Relaxed structures from a DFT study of Co on Ga's site in GaAl7N8 (Cm)

They can include metastable forms and reference structures, such as a clean host or a free molecule. Learned potentials proposed many of the starting structures, and made any amorphous part.

A periodic cell (Al56CoGa7N64, atomic moments summing to 3.6 μB), relaxed in r2SCAN:
128
Lattice="-10.0192 -6.2314 0.0014 10.0192 -6.2314 -0.0014 -0.0004 -6.2314 10.7936" pbc="T T T"
N -1.904 -9.348 0.003
Co -10.006 -6.237 0.003
N -6.907 -6.234 0.004
Al -5.002 -6.232 0.003
N 3.111 -6.232 0.003
Al 5.021 -6.231 0.002
N 8.071 -6.241 0.005
N -1.904 -3.122 0.003
N 3.049 -3.114 0
Ga 5.007 -3.116 0.001
Al -2.489 -10.907 0.91
N 0.62 -10.866 0.913
Al 2.511 -10.912 0.905
Al -7.518 -7.782 0.905
N -4.395 -7.758 0.926
Al -2.502 -7.795 0.907
N 0.613 -7.82 0.921
Al 2.508 -7.787 0.905
N 5.628 -7.759 0.924
Al 7.524 -7.798 0.91
N -4.395 -4.707 0.925
Al -2.502 -4.674 0.908
Al 2.507 -4.677 0.906
N 5.63 -4.705 0.923
N 0.613 -4.643 0.923
N 0.598 -1.598 0.926
Al -0.002 -14.019 2.707
Al -5.005 -10.907 2.702
N -1.895 -10.902 2.705
Al 0.003 -10.908 2.695
N 3.113 -10.911 2.701
N -6.911 -7.785 2.7
Al -5.009 -7.788 2.702
N -1.898 -7.795 2.701
Al 0.003 -7.792 2.7
N 3.112 -7.786 2.7
Al 5.013 -7.788 2.702
N 8.119 -7.796 2.706
Al -5.006 -4.676 2.703
N -1.898 -4.671 2.702
Al 0.002 -4.672 2.702
N 3.113 -4.677 2.7
Al -2.488 -12.464 3.599
N 0.593 -12.461 3.598
Al 2.496 -12.463 3.594
Al 7.505 -9.35 3.595
Al -7.498 -9.347 3.597
N -4.418 -9.347 3.598
Al -2.512 -9.348 3.595
N 0.627 -9.349 3.558
Al 2.523 -9.349 3.595
N 5.601 -9.348 3.598
N -4.384 -6.233 3.562
Al -2.487 -6.233 3.598
N 0.593 -6.232 3.598
Al 2.497 -6.232 3.593
N 5.635 -6.232 3.561
N 0.625 -3.116 3.561
N -1.902 -12.463 5.4
Al 0.005 -12.462 5.399
N 3.053 -12.463 5.395
Ga 5.007 -12.463 5.396
N -6.912 -9.347 5.4
Al -5.005 -9.346 5.399
N -1.956 -9.347 5.396
Ga -0.002 -9.346 5.395
N 3.107 -9.347 5.399
Al 5.014 -9.347 5.399
N 8.061 -9.348 5.396
Ga 10.015 -9.345 5.396
N -1.903 -6.232 5.401
Al 0.005 -6.23 5.401
N 3.052 -6.231 5.395
Ga 5.006 -6.23 5.396
Al -2.502 -14.018 6.304
N 0.615 -13.986 6.32
Al 2.509 -14.023 6.304
Al -7.512 -10.901 6.306
N -4.395 -10.872 6.322
Al -2.502 -10.908 6.304
N 0.615 -10.936 6.32
Al 2.509 -10.902 6.304
N 5.624 -10.873 6.321
Al 7.517 -10.909 6.304
N -4.394 -7.821 6.321
Al -2.5 -7.787 6.305
N 0.614 -7.756 6.324
Al 2.508 -7.792 6.305
N 5.624 -7.821 6.32
N 0.613 -4.703 6.321
Al -0.002 -17.133 8.101
Al -5.006 -14.023 8.099
N -1.898 -14.017 8.099
Al 0.003 -14.017 8.098
N 3.115 -14.023 8.097
N -6.905 -10.9 8.1
Al -5.006 -10.902 8.1
N -1.897 -10.909 8.098
Al 0.003 -10.907 8.097
N 3.113 -10.901 8.098
Al 5.014 -10.904 8.1
N 8.119 -10.909 8.099
Al -5.004 -7.79 8.1
N -1.895 -7.788 8.099
Al 0.004 -7.784 8.107
N 3.113 -7.794 8.098
Al -2.489 -15.579 8.996
N 0.594 -15.574 8.992
Al 2.498 -15.577 8.989
Al -7.491 -12.462 8.997
N -4.417 -12.463 8.995
Al -2.513 -12.463 8.99
N 0.627 -12.462 8.957
Al 2.524 -12.463 8.994
N 5.608 -12.463 8.995
Al 7.518 -12.468 8.994
N -4.382 -9.347 8.958
Al -2.487 -9.348 8.995
N 0.593 -9.348 8.993
Al 2.497 -9.347 8.99
N 5.634 -9.347 8.958
N 0.636 -6.218 8.956
Al 0.001 -15.577 10.79
N 3.054 -15.58 10.79
N -1.959 -12.465 10.792
Ga -0.004 -12.463 10.791
Al 0 -9.351 10.79
Ga -5.011 -9.348 10.793

A periodic cell (Al56CoGa7N64, charge +2), relaxed in r2SCAN:
128
Lattice="-10.0192 -6.2314 0.0014 10.0192 -6.2314 -0.0014 -0.0004 -6.2314 10.7936" pbc="T T T"
N 3.045 -9.352 0
N -6.88 -6.232 0
N 3.111 -6.231 0
Al 5.012 -6.231 -0.001
N 8.219 -6.232 -0.002
N 3.045 -3.111 0
N 0.587 -10.981 0.86
Al -2.476 -10.864 0.927
Al 2.57 -10.925 0.896
Al -7.45 -7.77 0.898
N -4.393 -7.763 0.924
Al -2.499 -7.785 0.911
N 0.615 -7.84 0.92
Al 2.51 -7.785 0.908
Al 7.543 -7.83 0.926
N 5.659 -7.744 0.911
N -4.393 -4.699 0.924
Al -2.499 -4.678 0.911
Al 2.51 -4.678 0.908
N 5.66 -4.718 0.911
N 0.615 -4.623 0.921
N 0.586 -1.483 0.861
Al -0.014 -14.002 2.741
Al -4.997 -10.91 2.7
N -1.891 -10.902 2.705
Al -0.013 -10.924 2.74
N 3.105 -10.912 2.691
N -6.914 -7.783 2.693
Al -5 -7.788 2.705
N -1.897 -7.793 2.7
Al -0.001 -7.789 2.7
N 3.122 -7.786 2.692
Al 5.022 -7.784 2.7
N 8.128 -7.793 2.704
Al -5.001 -4.675 2.704
N -1.897 -4.67 2.7
Al -0.001 -4.675 2.7
N 3.122 -4.678 2.692
N 0.634 -9.356 3.537
N 0.634 -3.108 3.537
Al -2.494 -12.463 3.608
N 0.6 -12.463 3.602
Al 2.506 -12.463 3.601
Al -7.483 -9.351 3.595
Al 7.506 -9.357 3.599
N -4.414 -9.349 3.593
Al -2.512 -9.338 3.6
Al 2.535 -9.344 3.593
N 5.605 -9.346 3.592
N -4.384 -6.231 3.558
Al -2.487 -6.232 3.598
N 0.6 -6.232 3.594
Al 2.509 -6.232 3.59
N 5.641 -6.231 3.558
N -1.894 -12.463 5.399
Al 0.01 -12.463 5.409
N 3.06 -12.463 5.393
Ga 0.003 -9.351 5.394
Ga -10.017 -9.344 5.396
N -6.91 -9.348 5.398
Al -5.002 -9.348 5.397
N -1.946 -9.35 5.394
N 3.109 -9.347 5.396
Al 5.017 -9.346 5.396
N 8.073 -9.345 5.393
Ga -5.006 -6.231 5.397
N -1.899 -6.232 5.399
Al 0.003 -6.232 5.394
N 3.056 -6.232 5.393
Ga 5.009 -6.231 5.393
Al -2.502 -14.016 6.301
N 0.622 -13.992 6.317
Al 2.518 -14.023 6.301
Al -7.502 -10.904 6.299
N -4.395 -10.872 6.319
Al -2.502 -10.91 6.302
N 0.622 -10.933 6.317
Al 2.518 -10.903 6.301
N 5.629 -10.872 6.32
Al 7.518 -10.906 6.289
N -4.39 -7.822 6.321
Al -2.501 -7.788 6.291
Al 2.516 -7.791 6.297
N 5.624 -7.822 6.317
N 0.619 -7.747 6.335
N 0.619 -4.717 6.336
Al -0.018 -17.092 8.093
Al -5.003 -14.021 8.092
N -1.894 -14.016 8.096
Al 0.004 -14.01 8.089
N 3.123 -14.022 8.098
N -6.918 -10.906 8.103
Al -5.003 -10.905 8.093
N -1.894 -10.91 8.096
Al 0.004 -10.916 8.089
N 3.123 -10.904 8.099
Al 5.022 -10.904 8.096
N 8.124 -10.901 8.095
Al -4.997 -7.79 8.097
N -1.895 -7.793 8.096
Al -0.018 -7.834 8.093
N 3.101 -7.789 8.102
Al 7.53 -12.463 8.943
Al -2.498 -15.567 8.987
N 0.599 -15.572 8.989
Al 2.505 -15.57 8.984
Al -7.439 -12.463 9.009
N -4.419 -12.463 8.99
Al -2.513 -12.463 8.983
N 0.628 -12.463 8.958
Al 2.524 -12.463 8.989
N 5.639 -12.463 9.009
Al -2.498 -9.359 8.987
N 0.599 -9.354 8.99
Al 2.505 -9.356 8.984
N -4.389 -9.349 8.958
N 5.63 -9.345 8.957
N 0.593 -6.231 9.075
N -1.898 -15.575 10.79
Al -0.013 -15.555 10.756
Co -9.998 -12.464 10.79
Al -4.968 -12.463 10.793
N -1.957 -12.463 10.788
Ga -0.004 -12.463 10.788
N -1.898 -9.351 10.79
Al -0.013 -9.371 10.757
Ga 5.016 -9.351 10.789
Ga -5.003 -9.343 10.79

A periodic cell (Al56CoGa7N64, charge -2, atomic moments summing to 1.9 μB), relaxed in r2SCAN:
128
Lattice="-10.0192 -6.2314 0.0014 10.0192 -6.2314 -0.0014 -0.0004 -6.2314 10.7936" pbc="T T T"
Al 0.012 -9.376 0.011
N -1.903 -9.338 0.003
N -6.898 -6.232 0
Al -5.007 -6.231 0.002
N 3.132 -6.231 0.003
Al 5.071 -6.232 -0.001
N 7.88 -6.224 0.002
Ga -5.013 -3.119 0.001
N -1.909 -3.126 0.003
Al 0.007 -3.059 0
Al -2.492 -10.916 0.898
Al 2.469 -10.916 0.898
Al -7.539 -7.785 0.903
N -4.385 -7.752 0.924
Al -2.494 -7.794 0.903
N 0.617 -7.811 0.914
Al 2.512 -7.788 0.897
N 5.611 -7.779 0.937
Al 7.537 -7.772 0.889
N -4.387 -4.711 0.924
Al -2.494 -4.668 0.903
Al 2.507 -4.672 0.895
N 5.608 -4.683 0.938
N 0.613 -4.646 0.908
N 0.636 -10.801 0.967
N 0.662 -1.69 0.996
Al -5.015 -10.9 2.702
N -1.907 -10.898 2.709
Al 0 -10.912 2.671
N 3.118 -10.913 2.703
N -6.893 -7.782 2.709
Al -5.005 -7.786 2.698
N -1.894 -7.793 2.702
Al 0.012 -7.799 2.692
N 3.103 -7.786 2.703
Al 5.005 -7.794 2.699
N 8.113 -7.795 2.707
Al -5.01 -4.677 2.696
N -1.894 -4.669 2.702
Al 0.012 -4.66 2.687
N 3.102 -4.676 2.702
Al 0.002 -1.552 2.677
Al -2.493 -12.463 3.585
N 0.59 -12.461 3.608
Al 2.489 -12.464 3.586
Al -2.512 -9.351 3.589
Al 2.508 -9.354 3.59
N 5.599 -9.351 3.601
Al -7.51 -9.34 3.592
N -4.418 -9.344 3.603
N 0.616 -9.35 3.572
Al 7.506 -9.343 3.587
N -4.378 -6.23 3.56
Al -2.481 -6.23 3.595
N 0.582 -6.23 3.598
Al 2.483 -6.231 3.591
N 5.623 -6.232 3.56
N 0.618 -3.115 3.577
N -1.912 -12.463 5.396
Al -0.003 -12.462 5.394
N 3.046 -12.463 5.394
Ga 5.001 -12.462 5.39
N -6.918 -9.349 5.398
Al -5.013 -9.348 5.397
N -1.968 -9.349 5.394
Ga -0.009 -9.347 5.397
N 3.099 -9.345 5.397
Al 5.005 -9.346 5.396
N 8.052 -9.346 5.392
Ga 10.01 -9.343 5.392
N -1.905 -6.23 5.398
Al 0.007 -6.234 5.411
N 3.041 -6.233 5.396
Ga 4.995 -6.232 5.395
Al -2.502 -14.018 6.303
N 0.61 -13.982 6.322
Al 2.503 -14.026 6.303
Al -7.525 -10.902 6.312
N -4.395 -10.874 6.318
Al -2.502 -10.908 6.304
N 0.61 -10.943 6.321
Al 2.502 -10.9 6.303
N 5.619 -10.87 6.311
Al 7.516 -10.908 6.305
N -4.402 -7.823 6.311
Al -2.504 -7.786 6.305
N 0.598 -7.773 6.32
Al 2.487 -7.793 6.315
N 5.624 -7.82 6.316
N 0.605 -4.689 6.307
Al -5.003 -14.025 8.1
N -1.897 -14.019 8.096
Al 0.006 -14.02 8.103
N 3.11 -14.027 8.092
N -6.89 -10.894 8.092
Al -5.005 -10.902 8.101
N -1.897 -10.907 8.097
Al 0.008 -10.905 8.103
N 3.112 -10.902 8.091
Al 5.013 -10.905 8.094
N 8.119 -10.908 8.085
Al -5.007 -7.791 8.096
N -1.91 -7.789 8.084
Al -0.002 -7.762 8.148
N 3.131 -7.802 8.092
Al 0.007 -4.692 8.113
N 0.685 -6.221 8.821
Al -2.476 -15.591 8.999
N 0.596 -15.571 8.988
Al 2.496 -15.585 8.99
Al -7.515 -12.464 8.992
N -4.405 -12.463 8.991
Al -2.504 -12.462 8.991
N 0.638 -12.464 8.95
Al 2.539 -12.463 9
N 5.587 -12.463 8.964
Al 7.527 -12.467 9.015
N 0.604 -9.36 8.984
N -4.378 -9.348 8.953
Al -2.481 -9.335 9
Al 2.498 -9.344 8.99
N 5.647 -9.348 8.95
Co -0.033 -6.273 10.743
Ga -5.01 -15.575 10.792
N 3.06 -15.582 10.785
N -1.954 -12.463 10.79
Ga 0.006 -12.458 10.79
N 3.068 -9.347 10.782

A periodic cell (Al56CoGa7N64, charge -1, atomic moments summing to 2.7 μB), relaxed in r2SCAN:
128
Lattice="-10.0192 -6.2314 0.0014 10.0192 -6.2314 -0.0014 -0.0004 -6.2314 10.7936" pbc="T T T"
Al 0.008 -9.362 0.011
N -1.906 -9.342 0.002
Ga 5.004 -9.349 0
N -6.909 -6.232 0.004
Al -5.012 -6.231 0.004
Ga -0.002 -6.231 -0.001
N 3.116 -6.232 0.001
Al 5.037 -6.231 0.002
N -1.905 -3.121 0.002
Al 0.008 -3.102 0.01
Ga 5.005 -3.113 0.001
Al -2.494 -10.914 0.9
Al 2.482 -10.912 0.906
Al -7.537 -7.783 0.907
N -4.392 -7.754 0.926
Al -2.499 -7.794 0.905
N 0.615 -7.812 0.92
Al 2.509 -7.789 0.903
N 5.616 -7.768 0.929
Al 7.525 -7.781 0.898
N -4.392 -4.708 0.925
Al -2.5 -4.669 0.905
N 0.615 -4.651 0.921
Al 2.509 -4.674 0.903
N 5.616 -4.694 0.929
N 0.628 -10.823 0.954
N 0.628 -1.64 0.954
Al -5.01 -10.904 2.701
N -1.903 -10.901 2.707
Al 0.003 -10.905 2.687
N 3.119 -10.912 2.704
N -6.9 -7.784 2.705
Al -5.007 -7.786 2.702
N -1.897 -7.794 2.701
Al 0.006 -7.795 2.7
N 3.107 -7.788 2.704
Al 5.009 -7.79 2.7
N 8.116 -7.794 2.705
Al -5.007 -4.677 2.702
N -1.897 -4.669 2.701
Al 0.006 -4.668 2.7
N 3.107 -4.676 2.704
Al 0.003 -1.559 2.687
Al -2.487 -12.463 3.594
N 0.592 -12.463 3.603
Al 2.493 -12.463 3.59
Al -2.511 -9.351 3.593
Al 2.516 -9.354 3.596
Al -7.503 -9.341 3.598
N -4.417 -9.346 3.6
N 0.622 -9.346 3.57
N 5.602 -9.348 3.599
Al 7.508 -9.344 3.591
N -4.376 -6.231 3.561
Al -2.48 -6.231 3.597
N 0.592 -6.232 3.599
Al 2.494 -6.232 3.595
N 5.63 -6.231 3.561
N 0.622 -3.117 3.571
N -1.903 -12.463 5.401
Al 0.006 -12.463 5.395
N 3.054 -12.463 5.395
N -6.911 -9.347 5.401
Al -5.005 -9.346 5.399
N -1.96 -9.349 5.396
Ga -0.005 -9.347 5.397
N 3.108 -9.348 5.4
Al 5.014 -9.347 5.397
N 8.059 -9.346 5.395
Ga 10.015 -9.347 5.396
Ga -5.011 -6.231 5.395
N -1.904 -6.231 5.401
Al 0.006 -6.231 5.404
N 3.049 -6.232 5.398
Ga 5.004 -6.231 5.397
Al -2.501 -14.017 6.304
N 0.613 -13.986 6.321
Al 2.506 -14.024 6.303
Al -7.516 -10.901 6.311
N -4.395 -10.872 6.322
Al -2.501 -10.909 6.304
N 0.613 -10.938 6.32
Al 2.506 -10.902 6.303
N 5.623 -10.872 6.318
Al 7.519 -10.907 6.306
N -4.396 -7.822 6.319
Al -2.5 -7.787 6.308
N 0.611 -7.764 6.315
Al 2.503 -7.794 6.309
N 5.624 -7.821 6.32
N 0.611 -4.698 6.315
Al -5.007 -14.023 8.101
N -1.896 -14.015 8.098
Al 0.006 -14.022 8.101
N 3.111 -14.027 8.096
N -6.9 -10.899 8.099
Al -5.008 -10.902 8.102
N -1.896 -10.912 8.098
Al 0.006 -10.905 8.1
N 3.111 -10.899 8.096
Al 5.012 -10.903 8.098
N 8.117 -10.906 8.094
Al -5.007 -7.791 8.099
N -1.903 -7.789 8.095
Al 0.003 -7.774 8.108
N 3.119 -7.796 8.098
Al 0.004 -4.69 8.108
N 0.642 -6.232 8.898
Al -2.483 -15.582 8.997
N 0.59 -15.576 8.992
Al 2.492 -15.583 8.992
Al -7.522 -12.464 8.998
N -4.416 -12.463 8.995
Al -2.514 -12.463 8.991
N 0.628 -12.463 8.956
Al 2.528 -12.463 8.994
N 5.592 -12.463 8.982
Al 7.512 -12.463 9.002
N 0.59 -9.351 8.992
N -4.381 -9.347 8.958
Al -2.483 -9.345 8.997
Al 2.492 -9.344 8.992
N 5.638 -9.347 8.956
N 3.056 -15.581 10.788
N -1.958 -12.463 10.79
N 7.98 -12.463 10.79
Co 9.998 -12.463 10.79
N 3.056 -9.346 10.788

A periodic cell (Al56CoGa7N64, charge +1, atomic moments summing to 4.4 μB), relaxed in r2SCAN:
128
Lattice="-10.0192 -6.2314 0.0014 10.0192 -6.2314 -0.0014 -0.0004 -6.2314 10.7936" pbc="T T T"
N -1.899 -9.348 0.001
N 3.048 -9.349 0
Co -10.009 -6.232 0.001
N -6.9 -6.232 0.002
Al -4.987 -6.231 0.001
N 3.106 -6.232 0.003
Al 5.009 -6.231 0
N -1.899 -3.116 0.001
N 3.048 -3.115 0
Al -2.495 -10.882 0.919
N 0.605 -10.907 0.905
Al 2.539 -10.915 0.903
Al -7.481 -7.781 0.905
N -4.396 -7.76 0.924
Al -2.502 -7.79 0.91
N 0.613 -7.827 0.922
Al 2.507 -7.784 0.91
N 5.638 -7.751 0.919
Al 7.525 -7.813 0.917
N -4.396 -4.702 0.924
Al -2.502 -4.674 0.91
Al 2.507 -4.679 0.91
N 5.638 -4.712 0.919
N 0.613 -4.636 0.922
N 0.605 -1.557 0.906
Al -0.005 -14.015 2.723
Al -5.005 -10.909 2.704
N -1.894 -10.903 2.702
Al -0.005 -10.911 2.723
N 3.106 -10.911 2.698
N -6.913 -7.784 2.699
Al -5.005 -7.788 2.704
N -1.899 -7.794 2.702
Al 0 -7.79 2.702
N 3.116 -7.786 2.699
Al 5.015 -7.786 2.703
N 8.125 -7.793 2.7
Al -5.005 -4.675 2.704
N -1.899 -4.669 2.702
Al -0.001 -4.674 2.702
N 3.116 -4.678 2.699
Al -2.493 -12.463 3.604
N 0.595 -12.463 3.6
Al 2.5 -12.464 3.599
Al -7.493 -9.35 3.597
N 0.627 -9.351 3.553
Al 7.503 -9.352 3.595
N -4.419 -9.348 3.598
Al -2.517 -9.343 3.596
Al 2.526 -9.345 3.596
N 5.6 -9.347 3.596
N -4.387 -6.232 3.561
Al -2.49 -6.232 3.597
N 0.592 -6.232 3.596
Al 2.498 -6.232 3.591
N 5.637 -6.231 3.561
N 0.627 -3.113 3.554
N -1.903 -12.463 5.4
Al 0.003 -12.463 5.406
N 3.052 -12.463 5.395
Ga 5.006 -12.462 5.397
N -6.915 -9.349 5.399
Al -5.008 -9.347 5.4
N -1.957 -9.347 5.394
Ga -0.005 -9.35 5.396
N 3.104 -9.346 5.398
Al 5.012 -9.347 5.399
N 8.063 -9.348 5.393
Ga 10.014 -9.344 5.395
N -1.903 -6.231 5.399
Al 0.002 -6.231 5.396
N 3.051 -6.231 5.393
Ga 5.005 -6.231 5.396
Al -2.504 -14.018 6.303
N 0.616 -13.989 6.321
Al 2.51 -14.024 6.303
Al -7.51 -10.904 6.302
N -4.398 -10.871 6.321
Al -2.504 -10.908 6.303
N 0.616 -10.936 6.32
Al 2.51 -10.902 6.303
N 5.624 -10.872 6.321
Al 7.514 -10.908 6.297
N -4.395 -7.821 6.322
Al -2.505 -7.786 6.298
N 0.613 -7.754 6.325
Al 2.509 -7.791 6.301
N 5.621 -7.822 6.32
N 0.613 -4.709 6.325
Al -0.006 -17.116 8.094
Al -5.006 -14.022 8.097
N -1.899 -14.018 8.098
Al 0 -14.014 8.096
N 3.115 -14.023 8.098
N -6.914 -10.902 8.102
Al -5.007 -10.904 8.097
N -1.899 -10.908 8.097
Al 0 -10.912 8.095
N 3.114 -10.904 8.099
Al 5.013 -10.902 8.097
N 8.123 -10.908 8.098
Al -5.006 -7.792 8.098
N -1.896 -7.787 8.099
Al -0.006 -7.809 8.094
N 3.105 -7.793 8.1
Al -2.494 -15.574 8.992
N 0.596 -15.577 8.993
Al 2.501 -15.573 8.988
Al -7.468 -12.463 8.999
N -4.418 -12.463 8.993
Al -2.513 -12.463 8.988
N 0.626 -12.463 8.958
Al 2.521 -12.463 8.994
N 5.615 -12.463 9
Al 7.511 -12.463 8.966
Al -2.494 -9.353 8.991
Al 2.501 -9.353 8.988
N -4.387 -9.348 8.959
N 0.596 -9.349 8.993
N 5.632 -9.347 8.958
N 0.614 -6.231 8.993
Al -0.002 -15.564 10.779
N -1.96 -12.463 10.792
Ga -0.007 -12.463 10.789
N 8.123 -12.463 10.791
Al -0.002 -9.362 10.778
Ga -5.009 -9.346 10.792
Ga 5.01 -9.348 10.791

A periodic cell (Al28CoGa3N32, charge +2), relaxed in HSE06:
64
Lattice="-5.0094 -6.2314 -5.3961 5.0094 -6.2314 5.3961 -5.0098 -6.2314 5.3975" pbc="T T T"
Al -5.041 -7.769 -2.664
N -4.402 -9.337 -1.861
Al -2.506 -9.345 -1.815
N -4.421 -6.242 -1.786
Al -2.514 -6.24 -1.804
Al -2.506 -3.137 -1.814
N -6.976 -9.37 0.001
Ga -5.01 -9.351 -0.005
N -1.916 -9.344 -0.011
N -1.96 -6.242 -0.005
Ga -0.013 -6.242 -0.003
N -1.916 -3.136 -0.01
N 0.567 -11.004 0.843
N 0.565 -1.479 0.842
Al -7.462 -10.939 0.889
N -4.362 -10.949 0.9
Al -2.478 -10.868 0.921
N 0.606 -7.857 0.917
N -4.403 -7.758 0.946
Al -2.506 -7.79 0.909
Al -2.506 -4.692 0.907
N 0.606 -4.628 0.918
N -6.924 -14.022 2.682
Al -5.008 -14.018 2.683
N -1.908 -14.033 2.703
N -6.923 -10.922 2.682
Al -5.007 -10.927 2.683
N -1.908 -10.912 2.704
Al -0.031 -10.945 2.732
Al -5.041 -7.843 2.703
N -1.917 -7.791 2.711
Al -0.003 -7.804 2.697
N -1.917 -4.69 2.708
Al -0.003 -4.679 2.698
N 0.607 -9.377 3.535
Al 2.513 -6.241 3.542
N -4.422 -15.576 3.587
Al -2.517 -15.591 3.593
N -4.401 -12.473 3.557
Al -2.509 -12.473 3.603
N -4.423 -9.367 3.588
Al -2.518 -9.354 3.592
Al -2.445 -6.24 3.617
N 0.62 -6.242 3.594
N -4.439 -6.241 3.707
Al -5.043 -15.566 5.352
N -1.92 -12.472 5.4
Al -0.015 -12.472 5.415
Al -5.043 -9.381 5.353
Ga -0.001 -9.364 5.391
N -1.967 -9.343 5.396
Co -5.005 -6.24 5.398
N -1.872 -6.243 5.394
Al 0.028 -6.24 5.386
N 3.215 -6.241 5.392
Al -2.506 -14.031 6.294
N 0.606 -10.956 6.344
Al -2.507 -10.913 6.294
Al -2.454 -7.776 6.286
N 0.646 -7.763 6.295
Al 2.529 -7.845 6.317
N -1.91 -14.036 8.097
N -1.91 -10.91 8.096
Al -0.032 -10.87 8.101

A periodic cell (Al28CoGa3N32, net moment 4 μB), relaxed in HSE06:
64
Lattice="-5.0094 -6.2314 -5.3961 5.0094 -6.2314 5.3961 -5.0098 -6.2314 5.3975" pbc="T T T"
Al -5.008 -7.787 -2.691
N -4.383 -9.345 -1.837
Al -2.486 -9.344 -1.804
N -4.414 -6.228 -1.801
Al -2.509 -6.23 -1.807
Al -2.484 -3.116 -1.804
N -6.903 -12.462 0.002
N -6.961 -9.346 -0.003
Ga -5.009 -9.346 -0.002
N -1.903 -9.345 0
Al -5.002 -6.229 0.003
N -1.954 -6.23 -0.004
N -1.903 -3.119 0
Al -7.503 -10.908 0.902
N -4.387 -10.931 0.918
Al -2.488 -10.903 0.906
N 0.621 -10.868 0.906
N -4.395 -7.757 0.921
Al -2.499 -7.79 0.905
N 0.616 -7.816 0.915
Al -2.501 -4.671 0.905
N 0.614 -4.644 0.916
N 0.599 -1.593 0.92
N -6.909 -14.014 2.696
Al -5.003 -14.016 2.696
N -1.897 -14.024 2.704
N -6.904 -10.908 2.699
Al -5.001 -10.905 2.697
N -1.893 -10.898 2.702
Al 0.008 -10.904 2.692
Al -5.002 -7.781 2.705
N -1.893 -7.791 2.699
Al 0.01 -7.79 2.697
N -1.894 -4.668 2.7
Al 0.008 -4.67 2.699
N -4.416 -15.573 3.592
Al -2.51 -15.578 3.592
N -4.383 -12.46 3.557
Al -2.485 -12.461 3.594
N -4.413 -9.345 3.592
Al -2.508 -9.344 3.59
N 0.627 -9.347 3.555
N -4.375 -6.218 3.559
Al -2.479 -6.229 3.595
N 0.601 -6.23 3.592
Al 2.511 -6.233 3.592
Al -5.006 -15.574 5.391
Ga -5.013 -12.461 5.392
N -1.901 -12.46 5.398
Al -5.007 -9.351 5.391
N -1.956 -9.343 5.394
Ga -0.002 -9.344 5.39
Co -4.994 -6.235 5.397
Al 0.017 -6.23 5.396
N 3.066 -6.237 5.398
Al -2.498 -14.016 6.3
Al -2.5 -10.906 6.3
N 0.612 -10.931 6.314
Al -2.504 -7.781 6.297
N 0.619 -7.76 6.314
Al 2.516 -7.795 6.302
N -1.894 -14.017 8.096
N -1.899 -10.906 8.096
Al 0.002 -10.901 8.096

A periodic cell (Al28CoGa3N32, charge -1, net moment 3 μB), relaxed in HSE06:
64
Lattice="-5.0094 -6.2314 -5.3961 5.0094 -6.2314 5.3961 -5.0098 -6.2314 5.3975" pbc="T T T"
Al -4.997 -7.791 -2.71
N -4.381 -9.352 -1.831
Al -2.483 -9.345 -1.802
N -4.416 -6.23 -1.793
Al -2.514 -6.23 -1.805
Al -2.484 -3.114 -1.802
N -6.959 -9.345 -0.006
Ga -5.011 -9.35 -0.002
N -1.902 -9.34 0
Al -5.002 -6.23 0.005
N -1.959 -6.229 0.001
Ga -0.005 -6.23 -0.006
N -1.903 -3.118 -0.001
Al -7.52 -10.911 0.905
N -4.394 -10.925 0.928
Al -2.487 -10.911 0.896
N -4.396 -7.764 0.912
Al -2.501 -7.795 0.907
N 0.616 -7.811 0.907
Al -2.502 -4.664 0.907
N 0.615 -4.649 0.906
N 0.643 -10.817 0.954
N 0.642 -1.643 0.954
N -6.9 -14.012 2.708
Al -5.003 -14.022 2.7
N -1.897 -14.025 2.704
N -6.9 -10.911 2.708
Al -5.003 -10.901 2.7
N -1.897 -10.898 2.704
Al 0.013 -10.901 2.686
Al -5 -7.773 2.706
N -1.888 -7.796 2.698
Al 0.01 -7.79 2.691
N -1.888 -4.664 2.697
Al 0.01 -4.67 2.691
N -4.355 -6.23 3.486
N -4.412 -15.575 3.596
Al -2.508 -15.578 3.589
N -4.38 -12.461 3.556
Al -2.478 -12.461 3.591
N -4.413 -9.347 3.595
Al -2.509 -9.344 3.589
N 0.627 -9.339 3.566
Al -2.496 -6.229 3.595
N 0.591 -6.23 3.577
Al 2.507 -6.229 3.6
Al -4.999 -15.595 5.406
N -1.902 -12.461 5.397
Al -4.999 -9.328 5.405
N -1.951 -9.346 5.39
Ga -0.003 -9.341 5.394
N -1.881 -6.23 5.397
Al 0.033 -6.229 5.394
N 2.975 -6.229 5.39
Co 5.003 -6.23 5.39
Al -2.5 -14.019 6.298
Al -2.5 -10.904 6.298
N 0.613 -10.927 6.308
Al -2.511 -7.78 6.301
N 0.614 -7.766 6.324
Al 2.522 -7.779 6.292
N -1.9 -14.019 8.09
N -1.899 -10.903 8.09
Al 0.01 -10.917 8.102
